Relaxed surfaces of BaHg5 (P6/mmm)

Miller indices refer to the conventional cell with roughly a = 6.1 Å, c = 4.7 Å. A slab's termination, or an adsorbate's site, needn't be the most stable one. Unless it was free, the lattice is the bulk crystal's, which may come from another functional.

A (0001) slab (3 Ba and 15 Hg atoms), relaxed in r2SCAN with the first 6 atoms held:
18
Lattice="6.1448 0 0 -3.0724 5.3215 0 0 0 28.9122" pbc="T T F"
Hg 3.072 0 13.145
Hg -1.536 2.661 13.145
Hg 1.536 2.661 13.145
Ba 0 0 15.767
Hg 3.072 1.774 15.767
Hg 0 3.548 15.767
Hg 3.072 0 7.589
Hg -1.536 2.661 7.589
Hg 1.536 2.661 7.589
Hg 3.072 1.774 10.404
Hg 0 3.548 10.404
Ba 0 0 10.824
Hg 3.072 0 18.431
Hg -1.536 2.661 18.431
Hg 1.536 2.661 18.431
Ba 0 0 20.588
Hg 3.072 1.774 21.263
Hg 0 3.548 21.263

A (0001) slab (6 Ba and 30 Hg atoms), relaxed in r2SCAN with the first 18 atoms held:
36
Lattice="6.1448 0 0 0 10.643 0 0 0 31.5346" pbc="T T F"
Hg 3.072 0 13.145
Hg 1.536 2.661 13.145
Hg 4.609 2.661 13.145
Hg 0 5.322 13.145
Hg 1.536 7.982 13.145
Hg 4.609 7.982 13.145
Ba 0 0 15.767
Hg 3.072 1.774 15.767
Hg 0 3.548 15.767
Ba 3.072 5.322 15.767
Hg 0 7.095 15.767
Hg 3.072 8.869 15.767
Hg 3.072 0 18.39
Hg 1.536 2.661 18.39
Hg 4.609 2.661 18.39
Hg 0 5.322 18.39
Hg 1.536 7.982 18.39
Hg 4.609 7.982 18.39
Hg 1.538 2.81 7.743
Hg 4.607 2.81 7.743
Hg 3.072 0.085 7.881
Hg 0 7.113 10.216
Hg 3.072 8.727 10.239
Hg 0 3.723 10.331
Hg 3.072 1.797 10.568
Ba 0 10.59 10.942
Ba 3.072 5.359 10.995
Ba 0 0.037 20.54
Ba 3.072 5.268 20.592
Hg 0 7.119 20.967
Hg 3.072 9.044 21.204
Hg 3.072 1.791 21.318
Hg 0 3.405 21.295
Hg 0 5.406 23.654
Hg 1.534 8.132 23.792
Hg 4.611 8.132 23.792
